Relaxed point defects in La2MgNiO6 (R-3)

Each is one defect in a periodic cell, named by the atoms that it adds and removes. Nearby atoms may have rearranged, and its site needn't be the most stable one. Unless it was free, the lattice is the bulk crystal's, which may come from another functional.

Mg in place of one O atom (La16Mg9Ni8O47, charge +2), loosely relaxed in r2SCAN:
80
Lattice="-5.4746 3.1607 8.7827 -5.4746 -3.1607 -8.7827 0 -6.3215 8.7827" pbc="T T T"
La -5.419 -3.266 -5.498
O -6.902 -2.719 -3.351
O -4.297 -2.255 -3.337
O -5.217 -4.741 -3.169
Ni -5.472 -3.189 -2.21
O -4.001 -3.661 -1.154
O -5.719 -1.651 -1.184
O -6.64 -4.155 -1.066
La -8.174 -1.622 -1.065
La -2.722 -1.605 -1.1
La -5.443 -6.323 -1.028
Mg -10.898 -0.011 -0.02
Mg -5.493 -0.035 -0.018
Mg -8.186 -4.813 0.069
O -4.274 -5.291 0.982
La -5.417 -3.178 1.04
O -9.535 -1.063 0.977
O -4.11 -1.045 1.04
O -2.445 -3.092 1.126
O -5.101 -7.987 1.242
O -7.96 -3.129 1.192
O -6.937 -0.679 1.158
O -1.476 -0.646 1.197
O -6.987 -6.057 1.264
Ni -5.34 -6.426 2.195
Ni -2.747 -1.596 2.192
Ni -8.208 -1.526 2.163
O -8.42 0.022 3.147
Mg -7.283 -6.402 3.221
O -4.016 -2.595 3.17
O -9.601 -2.283 3.22
O -3.033 -0.039 3.206
O -3.913 -6.806 3.273
O -5.887 -4.966 3.341
La -2.674 -4.719 3.265
O -1.406 -2.142 3.348
La -5.525 -0.067 3.314
La -8.47 -4.216 3.37
O -6.919 -2.129 3.369
Mg -5.503 -3.215 4.374
Mg -0.089 -3.122 4.444
Mg -2.918 1.362 4.559
O -7.72 -6.309 5.193
O -4.139 -4.182 5.508
O -9.623 -4.142 5.499
O -1.545 -3.838 5.526
La -2.75 -1.68 5.534
O -5.188 -1.492 5.476
La -5.304 -6.325 5.59
O -2.494 -6.289 5.563
O -7.035 -3.668 5.568
La -8.229 -1.52 5.582
O -6.958 0.506 5.565
O -4.408 1.044 5.594
Ni -8.168 -4.754 6.532
Ni -2.722 -4.755 6.59
Ni -5.491 -0.02 6.603
O -9.374 -5.827 7.49
O -3.938 -5.715 7.64
O -6.753 -5.335 7.589
O -2.983 -3.237 7.635
O -6.648 -1.05 7.647
O -4.01 -0.545 7.634
O -1.291 -5.297 7.678
O -8.461 -3.318 7.706
La -5.465 -3.179 7.686
O -5.787 1.451 7.718
Mg -8.171 -1.589 8.791
La -2.858 -4.932 9.717
O -4.37 -2.146 9.82
La -5.495 0.018 9.796
La -8.156 -4.763 9.87
O -5.27 -4.678 9.886
O -6.928 -2.631 10.038
Ni -5.391 -3.155 10.976
O -3.731 -3.665 11.908
O -5.58 -1.619 12.06
O -6.472 -4.147 12.157
Mg -8.158 -4.734 13.155
La -5.512 -3.101 14.28

Mg in place of one O atom (La16Mg9Ni8O47, charge +4), loosely relaxed in r2SCAN:
80
Lattice="-5.4746 3.1607 8.7827 -5.4746 -3.1607 -8.7827 0 -6.3215 8.7827" pbc="T T T"
La -5.421 -3.337 -5.463
O -6.841 -2.655 -3.418
O -4.248 -2.234 -3.28
O -5.209 -4.71 -3.201
Ni -5.48 -3.177 -2.211
O -5.742 -1.652 -1.164
La -5.492 -6.322 -1.138
O -6.703 -4.134 -1.133
O -4.061 -3.704 -1.097
La -8.221 -1.641 -1.059
La -2.709 -1.623 -1.102
Mg -5.496 -0.013 -0.018
Mg -8.199 -4.806 0.074
O -4.434 -5.224 0.938
La -5.49 -3.036 1.036
O -9.534 -1.005 0.999
O -4.095 -0.998 1.039
O -2.488 -3.098 1.142
O -5.113 -7.898 1.212
O -7.999 -3.115 1.174
O -6.919 -0.704 1.168
O -1.451 -0.658 1.207
O -6.96 -6.059 1.317
Ni -5.233 -6.324 2.072
Ni -2.749 -1.58 2.196
Ni -8.215 -1.525 2.167
O -3.899 -6.8 3.158
Mg -7.28 -6.368 3.231
O -4.044 -2.542 3.176
O -9.618 -2.286 3.211
O -8.408 0.007 3.176
O -2.99 0 3.197
O -5.807 -5.04 3.344
La -2.644 -4.655 3.325
O -6.92 -2.161 3.344
La -5.518 -0.067 3.342
La -8.517 -4.224 3.364
O -1.434 -2.165 3.359
Mg -5.51 -3.213 4.377
Mg -0.097 -3.122 4.448
Mg -2.933 1.389 4.561
O -7.727 -6.288 5.195
O -2.536 -6.243 5.505
O -9.651 -4.151 5.516
O -4.155 -4.14 5.538
O -1.558 -3.8 5.544
O -7.061 -3.682 5.532
La -2.786 -1.642 5.547
O -5.238 -1.492 5.491
La -8.195 -1.503 5.581
O -6.944 0.547 5.568
O -4.385 1.007 5.61
La -5.306 -6.312 5.661
Ni -8.18 -4.751 6.527
Ni -2.734 -4.743 6.59
Ni -5.506 -0.017 6.614
O -9.369 -5.822 7.497
O -3.94 -5.722 7.634
O -6.756 -5.32 7.581
O -4.05 -0.577 7.647
O -1.301 -5.321 7.651
O -8.469 -3.329 7.692
O -2.96 -3.246 7.67
La -5.463 -3.138 7.688
O -6.691 -1.018 7.655
O -5.765 1.462 7.719
Mg -10.906 -6.313 8.76
Mg -8.186 -1.608 8.809
La -2.879 -4.945 9.708
La -8.104 -4.818 9.85
O -4.384 -2.141 9.831
La -5.517 0.028 9.789
O -5.293 -4.664 9.885
O -6.965 -2.631 10.057
Ni -5.408 -3.15 10.981
O -3.727 -3.651 11.903
O -5.597 -1.617 12.073
O -6.464 -4.156 12.16
Mg -8.157 -4.72 13.141
La -5.534 -3.136 14.287

Mg in place of one O atom (La16Mg9Ni8O47, charge +3, atomic moments summing to 0.9 μB), loosely relaxed in r2SCAN:
80
Lattice="-5.4746 3.1607 8.7827 -5.4746 -3.1607 -8.7827 0 -6.3215 8.7827" pbc="T T T"
La -5.41 -3.316 -5.48
O -6.871 -2.693 -3.396
O -4.277 -2.25 -3.324
O -5.212 -4.732 -3.185
Ni -5.47 -3.183 -2.22
O -5.723 -1.651 -1.183
La -5.467 -6.321 -1.077
O -6.663 -4.142 -1.095
O -4.016 -3.674 -1.148
La -8.192 -1.633 -1.061
La -2.71 -1.617 -1.107
Mg -10.899 -0.007 -0.018
Mg -5.493 -0.031 -0.018
Mg -8.188 -4.817 0.074
O -4.327 -5.235 0.981
La -5.441 -3.112 1.031
O -9.525 -1.045 0.982
O -4.09 -1.024 1.028
O -2.457 -3.097 1.135
O -7.974 -3.134 1.19
O -6.919 -0.706 1.165
O -1.455 -0.659 1.205
O -5.102 -7.965 1.253
O -6.973 -6.078 1.283
Ni -5.268 -6.375 2.131
Ni -2.742 -1.589 2.191
Ni -8.205 -1.533 2.164
O -3.912 -6.808 3.244
Mg -7.286 -6.391 3.213
O -4.031 -2.565 3.168
O -9.609 -2.287 3.214
O -8.406 0.01 3.157
O -3.007 -0.009 3.189
La -2.663 -4.687 3.286
La -5.524 -0.078 3.329
O -5.869 -5.013 3.362
La -8.487 -4.214 3.375
O -6.922 -2.152 3.366
O -1.421 -2.158 3.36
Mg -5.503 -3.221 4.375
Mg -0.09 -3.13 4.446
Mg -2.93 1.372 4.564
O -7.718 -6.308 5.197
O -4.132 -4.168 5.508
O -9.626 -4.147 5.509
O -1.536 -3.834 5.538
La -2.756 -1.675 5.542
O -5.201 -1.499 5.483
La -5.297 -6.316 5.626
O -2.509 -6.281 5.551
O -7.04 -3.677 5.567
La -8.21 -1.516 5.585
O -6.949 0.516 5.564
O -4.399 1.023 5.604
Ni -8.171 -4.757 6.535
Ni -2.721 -4.751 6.589
Ni -5.496 -0.025 6.609
O -9.373 -5.829 7.49
O -3.946 -5.709 7.634
O -6.76 -5.334 7.592
O -2.969 -3.237 7.64
O -4.024 -0.562 7.642
O -1.297 -5.307 7.678
O -8.467 -3.344 7.702
La -5.458 -3.162 7.686
O -6.665 -1.046 7.651
O -5.777 1.45 7.718
Mg -8.182 -1.601 8.798
La -2.87 -4.952 9.707
O -4.374 -2.157 9.82
La -5.499 0.015 9.788
La -8.123 -4.802 9.866
O -5.282 -4.68 9.891
O -6.942 -2.64 10.047
Ni -5.396 -3.158 10.979
O -3.731 -3.656 11.913
O -5.586 -1.621 12.062
O -6.468 -4.153 12.16
Mg -8.156 -4.732 13.15
La -5.523 -3.116 14.286

Mg in place of one La atom (La15Mg9Ni8O48, charge -1), loosely relaxed in r2SCAN:
80
Lattice="-5.4746 3.1607 8.7827 -5.4746 -3.1607 -8.7827 0 -6.3215 8.7827" pbc="T T T"
Mg -5.474 -3.163 -8.739
Mg -5.474 -3.167 -4.938
Mg -8.154 -1.6 -4.438
Mg -2.781 -1.624 -4.437
O -5.176 -4.645 -3.27
O -6.908 -2.674 -3.265
O -4.334 -2.161 -3.262
Ni -5.474 -3.163 -2.169
La -5.462 -6.337 -1.117
O -6.63 -4.181 -1.11
O -4.017 -3.653 -1.106
O -5.779 -1.659 -1.101
La -8.233 -1.576 -1.119
La -2.721 -1.565 -1.113
Mg -2.731 -4.74 0.011
Mg -5.479 0.001 0.01
O -5.2 -7.733 0.961
O -9.568 -1.111 0.964
O -1.65 -0.638 0.969
O -4.351 -5.276 1.114
La -5.475 -3.165 1.077
O -7.87 -3.081 1.112
O -4.206 -1.131 1.116
O -6.989 -5.828 1.231
O -2.41 -3.141 1.227
O -7.02 -0.525 1.232
Ni -5.456 -6.367 2.193
Ni -8.257 -1.577 2.193
Ni -2.708 -1.547 2.194
O -3.932 -6.806 3.167
O -9.403 -2.67 3.168
O -3.086 -0.012 3.176
O -6.449 -7.55 3.28
O -5.749 -4.878 3.332
La -8.21 -4.725 3.291
La -2.748 -4.744 3.287
O -3.855 -2.548 3.327
O -6.82 -2.073 3.329
O -1.187 -1.818 3.281
O -8.778 -0.123 3.281
La -5.457 -0.005 3.287
Mg -0.013 -3.106 4.347
Mg -5.473 -3.165 4.393
La -5.476 -6.336 5.46
O -2.477 -6.274 5.5
O -7.916 -6.245 5.465
O -9.667 -4.202 5.503
O -4.204 -4.238 5.533
O -7.039 -3.725 5.534
O -1.583 -3.736 5.472
La -8.225 -1.588 5.461
La -2.734 -1.582 5.459
O -5.182 -1.524 5.528
O -6.923 0.493 5.47
O -4.276 0.985 5.505
Ni -8.211 -4.739 6.569
Ni -2.741 -4.747 6.569
Ni -5.47 -0.006 6.57
O -9.401 -5.749 7.596
O -6.766 -5.274 7.641
O -1.272 -5.272 7.598
O -3 -3.231 7.645
O -6.657 -0.991 7.638
O -5.748 1.526 7.603
O -3.896 -5.746 7.654
O -8.497 -3.242 7.658
La -5.473 -3.16 7.704
O -4.029 -0.511 7.654
Mg -2.737 -1.592 8.794
La -8.281 -4.78 9.886
La -2.685 -4.794 9.893
O -5.143 -4.665 9.896
O -6.944 -2.701 9.901
O -4.341 -2.123 9.899
La -5.468 0.068 9.887
Ni -5.474 -3.164 10.964
O -6.63 -4.198 12.039
O -3.997 -3.647 12.036
O -5.791 -1.645 12.042
La -5.471 -3.17 14.248

Mg in place of one Ni atom (La16Mg9Ni7O48, charge -2), relaxed in r2SCAN:
80
Lattice="-5.4746 3.1607 8.7827 -5.4746 -3.1607 -8.7827 0 -6.3215 8.7827" pbc="T T T"
La -5.475 -3.159 -5.4
O -5.132 -4.762 -3.331
O -7.045 -2.653 -3.323
O -4.258 -2.053 -3.324
Mg -5.478 -3.159 -2.196
La -5.5 -6.273 -1.115
O -6.696 -4.267 -1.067
O -3.91 -3.666 -1.07
La -8.159 -1.575 -1.122
O -5.821 -1.556 -1.06
La -2.764 -1.623 -1.12
La -5.48 -3.161 1.006
O -5.249 -7.828 1.114
O -4.365 -5.323 1.071
O -7.911 -3.037 1.063
O -4.149 -1.107 1.063
O -9.632 -1.015 1.118
O -1.535 -0.626 1.132
O -7 -5.825 1.233
O -2.406 -3.142 1.226
O -7.018 -0.512 1.234
Ni -5.477 -6.321 2.196
Ni -8.214 -1.579 2.196
Ni -2.739 -1.579 2.196
O -3.954 -6.817 3.159
O -9.41 -2.646 3.158
O -3.072 -0.016 3.166
O -6.589 -7.319 3.321
O -5.703 -4.814 3.278
La -8.163 -4.728 3.312
La -2.769 -4.698 3.309
O -3.943 -2.533 3.26
O -6.796 -2.143 3.273
O -1.329 -2.052 3.329
O -8.518 -0.121 3.328
La -5.492 -0.043 3.316
Mg -5.477 -3.159 4.4
La -5.452 -6.366 5.508
O -7.906 -6.263 5.543
O -2.423 -6.202 5.468
O -9.639 -4.276 5.472
O -4.186 -4.22 5.523
O -7.039 -3.74 5.531
La -8.267 -1.583 5.513
O -5.199 -1.509 5.519
La -2.714 -1.535 5.514
O -4.365 1.01 5.475
O -1.567 -3.711 5.554
O -6.953 0.5 5.552
Ni -8.213 -4.74 6.587
Ni -2.739 -4.74 6.587
Ni -5.476 0.001 6.587
O -3.911 -5.768 7.62
O -9.388 -5.74 7.643
O -8.52 -3.218 7.631
O -3.999 -0.498 7.622
O -1.292 -5.26 7.65
O -6.789 -5.204 7.702
O -3.056 -3.278 7.706
La -5.476 -3.158 7.69
O -6.587 -1.008 7.699
O -5.754 1.511 7.655
Mg -5.484 -6.3 8.801
Mg -8.192 -1.58 8.801
Mg -2.752 -1.599 8.802
La -8.263 -4.752 9.862
La -2.708 -4.783 9.863
O -5.136 -4.659 9.904
O -6.948 -2.701 9.911
O -4.346 -2.113 9.912
La -5.461 0.045 9.858
Ni -5.476 -3.16 10.978
O -6.608 -4.206 12.045
O -4.005 -3.618 12.045
O -5.816 -1.661 12.053
Mg -8.201 -4.72 13.156
Mg -2.763 -4.738 13.155
Mg -5.468 -0.019 13.157
La -5.478 -3.162 14.265
Mg -5.476 -3.16 17.557

Mg in place of one Ni atom (La16Mg9Ni7O48, charge -1, atomic moments summing to 0.9 μB), loosely relaxed in r2SCAN:
80
Lattice="-5.4746 3.1607 8.7827 -5.4746 -3.1607 -8.7827 0 -6.3215 8.7827" pbc="T T T"
La -5.482 -3.156 -5.423
O -5.134 -4.767 -3.321
O -7.04 -2.654 -3.321
O -4.255 -2.064 -3.325
Mg -5.477 -3.159 -2.196
La -5.493 -6.309 -1.11
O -6.697 -4.255 -1.065
O -3.913 -3.664 -1.07
La -8.201 -1.565 -1.123
O -5.821 -1.553 -1.069
La -2.738 -1.594 -1.112
La -5.468 -3.163 1.036
O -5.248 -7.83 1.12
O -4.355 -5.326 1.077
O -7.919 -3.049 1.071
O -4.155 -1.098 1.07
O -9.632 -1.015 1.124
O -1.534 -0.625 1.136
O -6.984 -5.818 1.217
O -2.42 -3.131 1.21
O -7.019 -0.533 1.214
Ni -5.477 -6.321 2.196
Ni -8.214 -1.579 2.196
Ni -2.739 -1.579 2.195
O -3.969 -6.823 3.174
O -9.409 -2.625 3.178
O -3.056 -0.027 3.181
O -6.6 -7.316 3.314
O -5.707 -4.812 3.273
La -8.171 -4.737 3.308
La -2.763 -4.698 3.308
O -3.943 -2.534 3.256
O -6.797 -2.143 3.269
O -1.322 -2.062 3.32
O -8.506 -0.109 3.321
La -5.484 -0.033 3.312
Mg -5.475 -3.16 4.395
La -5.456 -6.334 5.501
O -2.425 -6.198 5.464
O -9.63 -4.276 5.465
O -4.178 -4.208 5.519
O -7.031 -3.755 5.526
La -8.234 -1.593 5.514
La -2.743 -1.563 5.503
O -5.217 -1.507 5.513
O -4.367 1.005 5.473
O -7.909 -6.27 5.554
O -1.56 -3.713 5.565
O -6.955 0.508 5.56
Ni -8.214 -4.74 6.587
Ni -2.74 -4.74 6.587
Ni -5.477 0.001 6.588
O -3.918 -5.768 7.608
O -9.395 -5.724 7.648
O -8.515 -3.209 7.62
O -3.997 -0.505 7.613
O -1.301 -5.273 7.655
O -6.796 -5.204 7.708
O -3.05 -3.282 7.709
La -5.468 -3.158 7.698
O -6.588 -1.005 7.7
O -5.739 1.509 7.661
Mg -5.48 -6.29 8.796
Mg -0.002 -6.32 8.778
Mg -8.186 -1.585 8.798
Mg -2.762 -1.606 8.797
La -2.722 -4.78 9.863
La -8.258 -4.742 9.866
O -5.147 -4.658 9.905
O -6.945 -2.693 9.914
O -4.341 -2.117 9.916
La -5.464 0.034 9.858
Ni -5.476 -3.16 10.979
O -6.612 -4.202 12.042
O -4.008 -3.626 12.044
O -5.808 -1.661 12.053
Mg -8.192 -4.713 13.16
Mg -2.768 -4.734 13.159
Mg -5.473 -0.03 13.162
La -5.477 -3.161 14.262

Ni in place of one O atom (La16Mg8Ni9O47, charge +2, atomic moments summing to 1.9 μB), loosely relaxed in r2SCAN:
80
Lattice="-5.4746 3.1607 8.7827 -5.4746 -3.1607 -8.7827 0 -6.3215 8.7827" pbc="T T T"
La -5.415 -3.266 -5.465
O -6.887 -2.74 -3.33
O -4.286 -2.238 -3.296
O -5.192 -4.716 -3.193
Ni -5.47 -3.197 -2.194
O -5.748 -1.675 -1.151
La -5.38 -6.337 -1.084
O -6.634 -4.209 -1.067
O -4.012 -3.65 -1.131
La -8.209 -1.599 -1.083
La -2.71 -1.6 -1.124
Mg -2.733 -4.718 0.046
Mg -5.496 -0.021 -0.034
La -5.448 -3.092 1.012
O -9.522 -0.992 0.969
O -4.09 -1.006 1.032
O -5.109 -7.879 1.138
O -2.417 -3.057 1.095
O -4.298 -5.137 1.151
O -7.981 -3.091 1.161
O -6.918 -0.66 1.182
O -1.451 -0.626 1.248
O -7.048 -6.033 1.38
Ni -5.343 -6.368 2.159
Ni -2.748 -1.607 2.194
Ni -8.22 -1.5 2.157
O -4.048 -2.629 3.135
Ni -7.428 -6.311 3.193
O -9.658 -2.232 3.174
O -8.434 0.034 3.156
O -3.96 -6.838 3.265
La -2.687 -4.716 3.276
La -5.528 -0.056 3.33
O -3.062 -0.125 3.252
O -5.941 -5.095 3.412
La -8.463 -4.155 3.397
O -1.429 -2.171 3.357
O -6.934 -2.141 3.362
Mg -5.51 -3.197 4.395
Mg -0.098 -3.12 4.442
Mg -2.851 1.329 4.499
O -7.708 -6.371 5.025
O -2.482 -6.268 5.529
O -4.141 -4.185 5.486
O -9.643 -4.084 5.502
O -5.187 -1.479 5.473
O -6.937 0.525 5.548
La -5.352 -6.336 5.58
O -1.536 -3.811 5.566
O -7.019 -3.659 5.582
La -2.76 -1.678 5.558
La -8.207 -1.52 5.637
O -4.366 1.056 5.579
Ni -8.194 -4.734 6.536
Ni -2.734 -4.755 6.59
Ni -5.478 -0.002 6.596
O -9.413 -5.819 7.458
O -3.945 -5.739 7.614
O -6.777 -5.398 7.565
O -6.652 -1.022 7.644
O -4.009 -0.531 7.632
O -1.312 -5.303 7.676
O -3.021 -3.257 7.67
La -5.51 -3.181 7.686
O -5.774 1.47 7.71
O -8.471 -3.213 7.815
Mg -10.91 -6.311 8.754
Mg -2.737 -1.637 8.842
La -2.862 -4.938 9.733
La -8.145 -4.763 9.831
O -5.29 -4.645 9.838
O -4.373 -2.115 9.836
La -5.488 0.042 9.783
O -6.926 -2.613 10.05
Ni -5.397 -3.137 10.959
O -3.71 -3.812 11.846
O -6.467 -4.143 12.136
O -5.573 -1.638 12.081
Mg -8.159 -4.727 13.148
La -5.502 -3.105 14.281

Ni in place of one O atom (La16Mg8Ni9O47, charge +4), loosely relaxed in r2SCAN:
80
Lattice="-5.4746 3.1607 8.7827 -5.4746 -3.1607 -8.7827 0 -6.3215 8.7827" pbc="T T T"
La -5.449 -3.295 -5.454
O -6.843 -2.678 -3.353
O -4.24 -2.249 -3.261
O -5.206 -4.71 -3.207
Ni -5.468 -3.199 -2.19
La -5.456 -6.353 -1.151
O -6.669 -4.19 -1.101
O -4.044 -3.721 -1.096
O -5.733 -1.673 -1.136
La -8.213 -1.625 -1.08
La -2.713 -1.618 -1.106
O -4.392 -5.287 1.03
La -5.46 -3.047 1
O -4.089 -0.992 1.045
O -9.504 -0.945 0.966
O -5.182 -7.853 1.15
O -7.986 -3.069 1.138
O -2.473 -3.095 1.092
O -6.904 -0.66 1.193
O -1.444 -0.664 1.25
O -7.053 -6 1.467
Ni -5.331 -6.337 2.136
Ni -2.76 -1.624 2.195
Ni -8.221 -1.49 2.153
O -4.072 -2.646 3.118
O -3.935 -6.822 3.175
O -9.671 -2.237 3.153
O -8.438 0.027 3.172
Ni -7.369 -6.264 3.288
La -2.638 -4.684 3.32
La -8.508 -4.153 3.331
La -5.505 -0.067 3.328
O -3.032 -0.134 3.274
O -5.885 -5.116 3.429
O -1.454 -2.216 3.355
O -6.944 -2.148 3.352
Mg -5.51 -3.189 4.398
Mg -0.099 -3.121 4.44
Mg -2.848 1.357 4.51
O -7.747 -6.291 5.154
O -2.541 -6.241 5.491
O -9.643 -4.112 5.516
O -7.058 -3.653 5.537
La -2.765 -1.646 5.544
O -5.203 -1.47 5.459
O -6.916 0.567 5.546
La -5.313 -6.347 5.63
O -4.162 -4.136 5.553
O -1.546 -3.807 5.561
La -8.199 -1.478 5.582
O -4.336 1.042 5.605
Ni -8.179 -4.722 6.514
Ni -2.733 -4.755 6.6
Ni -5.479 -0.006 6.593
O -9.375 -5.799 7.47
O -6.761 -5.348 7.541
O -3.934 -5.738 7.633
O -1.303 -5.353 7.639
O -6.675 -1.029 7.627
O -4.03 -0.573 7.626
O -8.446 -3.334 7.706
O -2.936 -3.276 7.722
La -5.451 -3.158 7.685
O -5.755 1.464 7.715
Mg -10.912 -6.31 8.754
Mg -5.494 -6.32 8.762
Mg -8.187 -1.609 8.805
Mg -2.745 -1.621 8.846
La -2.844 -4.947 9.756
O -5.276 -4.626 9.847
O -4.384 -2.096 9.844
La -5.522 0.059 9.775
La -8.155 -4.806 9.851
O -6.947 -2.62 10.07
Ni -5.409 -3.131 10.96
O -3.639 -3.773 11.869
O -6.448 -4.148 12.14
O -5.571 -1.643 12.096
Mg -8.155 -4.718 13.134
La -5.515 -3.138 14.284

Ni in place of one O atom (La16Mg8Ni9O47, charge +3, atomic moments summing to 1 μB), loosely relaxed in r2SCAN:
80
Lattice="-5.4746 3.1607 8.7827 -5.4746 -3.1607 -8.7827 0 -6.3215 8.7827" pbc="T T T"
La -5.446 -3.271 -5.471
O -6.863 -2.687 -3.349
O -4.262 -2.236 -3.286
O -5.199 -4.706 -3.214
Ni -5.463 -3.19 -2.204
La -5.438 -6.35 -1.109
O -6.648 -4.199 -1.093
O -4.012 -3.684 -1.145
O -5.729 -1.671 -1.143
La -8.199 -1.613 -1.078
La -2.713 -1.601 -1.112
Mg -8.212 -4.786 0.069
O -4.324 -5.261 1.003
La -5.418 -3.098 0.991
O -9.503 -0.972 0.952
O -4.09 -1 1.04
O -7.962 -3.072 1.137
O -2.46 -3.08 1.083
O -5.187 -7.904 1.167
O -1.45 -0.66 1.249
O -6.913 -0.637 1.194
O -7.079 -6.008 1.473
Ni -8.216 -1.491 2.147
Ni -5.35 -6.367 2.169
Ni -2.759 -1.622 2.194
O -4.066 -2.655 3.117
O -9.674 -2.237 3.143
O -3.925 -6.84 3.216
O -8.446 0.024 3.169
Ni -7.418 -6.26 3.305
La -2.662 -4.709 3.294
La -8.495 -4.139 3.326
La -5.512 -0.067 3.313
O -3.044 -0.135 3.273
O -1.449 -2.206 3.354
O -6.947 -2.137 3.361
O -5.906 -5.111 3.456
Mg -5.512 -3.197 4.391
Mg -0.101 -3.12 4.441
Mg -2.856 1.352 4.51
O -7.771 -6.296 5.174
O -2.524 -6.245 5.508
O -9.635 -4.102 5.514
O -4.159 -4.143 5.545
La -2.753 -1.662 5.544
O -5.191 -1.47 5.453
O -6.922 0.555 5.545
La -5.321 -6.341 5.606
O -1.542 -3.807 5.566
O -7.051 -3.646 5.553
La -8.204 -1.48 5.578
O -4.347 1.05 5.605
Ni -8.179 -4.724 6.515
Ni -2.73 -4.751 6.602
Ni -5.477 -0.008 6.591
O -9.384 -5.797 7.467
O -6.762 -5.352 7.54
O -3.938 -5.733 7.631
O -6.662 -1.04 7.623
O -4.019 -0.562 7.625
O -1.304 -5.34 7.651
O -8.442 -3.336 7.711
O -2.952 -3.271 7.72
La -5.455 -3.166 7.687
O -5.764 1.462 7.712
Mg -10.912 -6.316 8.756
Mg -5.497 -6.325 8.763
Mg -8.186 -1.593 8.794
La -2.832 -4.94 9.759
O -5.267 -4.625 9.842
O -4.383 -2.092 9.848
La -5.522 0.057 9.773
La -8.184 -4.783 9.87
O -6.941 -2.616 10.064
Ni -5.404 -3.132 10.964
O -3.684 -3.788 11.881
O -6.456 -4.148 12.139
O -5.575 -1.643 12.098
Mg -8.157 -4.72 13.141
La -5.513 -3.121 14.282

Ni in place of one O atom (La16Mg8Ni9O47, charge +1, atomic moments summing to 2.9 μB), loosely relaxed in r2SCAN:
80
Lattice="-5.4746 3.1607 8.7827 -5.4746 -3.1607 -8.7827 0 -6.3215 8.7827" pbc="T T T"
La -5.416 -3.278 -5.474
O -6.895 -2.792 -3.35
O -4.309 -2.23 -3.334
O -5.175 -4.731 -3.179
Ni -5.47 -3.191 -2.208
O -5.761 -1.649 -1.185
La -5.401 -6.34 -1.075
O -6.634 -4.196 -1.069
O -4.001 -3.605 -1.146
La -8.219 -1.581 -1.09
La -2.702 -1.575 -1.112
Mg -2.76 -4.725 0.022
Mg -5.496 -0.015 -0.024
La -5.459 -3.084 1.01
O -9.532 -1.015 0.962
O -4.084 -1.021 1.01
O -4.378 -5.136 1.053
O -2.415 -3.062 1.099
O -5.113 -7.883 1.153
O -7.982 -3.102 1.162
O -6.924 -0.678 1.175
O -1.454 -0.617 1.26
O -7.041 -6.016 1.424
Ni -5.319 -6.353 2.159
Ni -2.757 -1.607 2.193
Ni -8.227 -1.513 2.157
O -4.054 -2.637 3.122
O -8.44 0.035 3.139
O -3.905 -6.819 3.222
La -2.653 -4.714 3.228
O -9.657 -2.238 3.175
O -3.095 -0.126 3.248
Ni -7.328 -6.333 3.284
La -8.495 -4.221 3.337
La -5.547 -0.049 3.326
O -5.871 -5.072 3.43
O -1.44 -2.16 3.376
O -6.942 -2.15 3.362
Mg -5.508 -3.203 4.389
Mg -0.088 -3.121 4.437
Mg -2.849 1.316 4.514
O -7.652 -6.4 5.121
O -2.497 -6.267 5.545
O -9.626 -4.122 5.461
O -4.123 -4.147 5.508
La -2.77 -1.698 5.548
O -5.194 -1.478 5.466
La -5.31 -6.302 5.59
O -1.517 -3.823 5.575
O -7 -3.679 5.582
La -8.203 -1.562 5.623
O -6.959 0.509 5.558
O -4.382 1.07 5.579
Ni -8.19 -4.745 6.523
Ni -2.728 -4.745 6.603
Ni -5.485 -0.004 6.593
O -9.422 -5.813 7.456
O -3.949 -5.712 7.628
O -6.786 -5.362 7.607
O -6.642 -1.032 7.644
O -4.005 -0.527 7.622
O -1.315 -5.31 7.686
O -2.996 -3.25 7.686
O -8.522 -3.189 7.728
La -5.509 -3.187 7.725
O -5.779 1.469 7.712
Mg -10.911 -6.309 8.763
Mg -2.735 -1.634 8.847
La -2.873 -4.913 9.779
La -8.137 -4.731 9.833
O -4.376 -2.132 9.821
La -5.493 0.019 9.78
O -5.287 -4.694 9.881
O -7.055 -2.599 9.998
Ni -5.414 -3.148 10.976
O -3.591 -3.785 11.899
O -5.582 -1.599 12.07
O -6.468 -4.141 12.178
Mg -8.16 -4.728 13.148
La -5.514 -3.088 14.272
